Relaxed structures: Ba2ZnTeO6

In Ba2ZnTeO6, every Te atom was replaced by S, Se or W. Each began in the structure of Ba2ZnTeO6, and the atoms and the lattice relaxed within its symmetry.

Ba2ZnTeO6 (R-3m), relaxed in PBEsol (VASP):
{"group": "R-3m", "cell": {"a": 5.81, "c": 28.638}, "sites": [["Ba", "6c", 0, 0, 0.1274], ["Ba", "6c", 0, 0, 0.281], ["O", "18h", 0.0219, 0.511, 0.7064], ["O", "18h", 0.023, 0.5115, 0.1262], ["Te", "3a", 0, 0, 0], ["Te", "3b", 0, 0, 0.5], ["Zn", "6c", 0, 0, 0.4035]]}

Ba2ZnTeO6 (R-3m), relaxed in r2SCAN (VASP):
{"group": "R-3m", "cell": {"a": 5.835, "c": 28.7}, "sites": [["Ba", "6c", 0, 0, 0.1276], ["Ba", "6c", 0, 0, 0.281], ["O", "18h", 0.0235, 0.5118, 0.7058], ["O", "18h", 0.0272, 0.5136, 0.1265], ["Te", "3a", 0, 0, 0], ["Te", "3b", 0, 0, 0.5], ["Zn", "6c", 0, 0, 0.403]]}

Ba2ZnSO6 (R-3m), relaxed in PBEsol (VASP):
{"group": "R-3m", "cell": {"a": 5.58, "c": 27.262}, "sites": [["Ba", "6c", 0, 0, 0.1274], ["Ba", "6c", 0, 0, 0.284], ["O", "18h", 0.0453, 0.5226, 0.7029], ["O", "18h", 0.0486, 0.5243, 0.13], ["S", "3a", 0, 0, 0], ["S", "3b", 0, 0, 0.5], ["Zn", "6c", 0, 0, 0.4043]]}

Ba2ZnSO6 (R-3m), relaxed in r2SCAN (VASP):
{"group": "R-3m", "cell": {"a": 5.617, "c": 27.364}, "sites": [["Ba", "6c", 0, 0, 0.1276], ["Ba", "6c", 0, 0, 0.2838], ["O", "18h", 0.0464, 0.5232, 0.7027], ["O", "18h", 0.0513, 0.5257, 0.1301], ["S", "3a", 0, 0, 0], ["S", "3b", 0, 0, 0.5], ["Zn", "6c", 0, 0, 0.4043]]}

Ba2ZnSeO6 (R-3m), relaxed in PBEsol (VASP):
{"group": "R-3m", "cell": {"a": 5.685, "c": 27.984}, "sites": [["Ba", "6c", 0, 0, 0.1274], ["Ba", "6c", 0, 0, 0.2845], ["O", "18h", 0.0302, 0.5151, 0.7047], ["O", "18h", 0.0344, 0.5172, 0.1279], ["Se", "3a", 0, 0, 0], ["Se", "3b", 0, 0, 0.5], ["Zn", "6c", 0, 0, 0.405]]}

Ba2ZnSeO6 (R-3m), relaxed in r2SCAN (VASP):
{"group": "R-3m", "cell": {"a": 5.716, "c": 28.059}, "sites": [["Ba", "6c", 0, 0, 0.1275], ["Ba", "6c", 0, 0, 0.2842], ["O", "18h", 0.0322, 0.5161, 0.7043], ["O", "18h", 0.038, 0.519, 0.1281], ["Se", "3a", 0, 0, 0], ["Se", "3b", 0, 0, 0.5], ["Zn", "6c", 0, 0, 0.4048]]}

Ba2ZnWO6 (R-3m), relaxed in HSE06 (VASP):
{"group": "R-3m", "cell": {"a": 5.82, "c": 28.556}, "sites": [["Ba", "6c", 0, 0, 0.1285], ["Ba", "6c", 0, 0, 0.2803], ["O", "18h", 0.0231, 0.5116, 0.7054], ["O", "18h", 0.0249, 0.5125, 0.1271], ["W", "3a", 0, 0, 0], ["W", "3b", 0, 0, 0.5], ["Zn", "6c", 0, 0, 0.4028]]}

Ba2ZnWO6 (R-3m), relaxed in PBEsol (VASP):
{"group": "R-3m", "cell": {"a": 5.788, "c": 28.373}, "sites": [["Ba", "6c", 0, 0, 0.1284], ["Ba", "6c", 0, 0, 0.2806], ["O", "18h", 0.0203, 0.5101, 0.1268], ["O", "18h", 0.021, 0.5105, 0.7059], ["W", "3a", 0, 0, 0], ["W", "3b", 0, 0, 0.5], ["Zn", "6c", 0, 0, 0.4032]]}

Ba2ZnWO6 (R-3m), relaxed in r2SCAN (VASP):
{"group": "R-3m", "cell": {"a": 5.827, "c": 28.541}, "sites": [["Ba", "6c", 0, 0, 0.1284], ["Ba", "6c", 0, 0, 0.2807], ["O", "18h", 0.0215, 0.5108, 0.7056], ["O", "18h", 0.0236, 0.5118, 0.1268], ["W", "3a", 0, 0, 0], ["W", "3b", 0, 0, 0.5], ["Zn", "6c", 0, 0, 0.4028]]}

Ba2ZnSeO6 (R-3m), held on the lattice of Ba2ZnTeO6, relaxed in HSE06 (VASP):
{"group": "R-3m", "cell": {"a": 5.829, "c": 28.723}, "sites": [["Ba", "6c", 0, 0, 0.1279], ["Ba", "6c", 0, 0, 0.2866], ["O", "18h", 0.0369, 0.5184, 0.7034], ["O", "18h", 0.0451, 0.5226, 0.1289], ["Se", "3a", 0, 0, 0], ["Se", "3b", 0, 0, 0.5], ["Zn", "6c", 0, 0, 0.4064]]}

Ba2ZnSeO6 (R-3m), held on the lattice of Ba2ZnTeO6, relaxed in PBEsol (VASP):
{"group": "R-3m", "cell": {"a": 5.81, "c": 28.64}, "sites": [["Ba", "6c", 0, 0, 0.1275], ["Ba", "6c", 0, 0, 0.2863], ["O", "18h", 0.0318, 0.5159, 0.7044], ["O", "18h", 0.0399, 0.5199, 0.1283], ["Se", "3a", 0, 0, 0], ["Se", "3b", 0, 0, 0.5], ["Zn", "6c", 0, 0, 0.406]]}

Ba2ZnSeO6 (R-3m), held on the lattice of Ba2ZnTeO6, relaxed in r2SCAN (VASP):
{"group": "R-3m", "cell": {"a": 5.836, "c": 28.704}, "sites": [["Ba", "6c", 0, 0, 0.1275], ["Ba", "6c", 0, 0, 0.2859], ["O", "18h", 0.034, 0.517, 0.704], ["O", "18h", 0.043, 0.5215, 0.1285], ["Se", "3a", 0, 0, 0], ["Se", "3b", 0, 0, 0.5], ["Zn", "6c", 0, 0, 0.406]]}
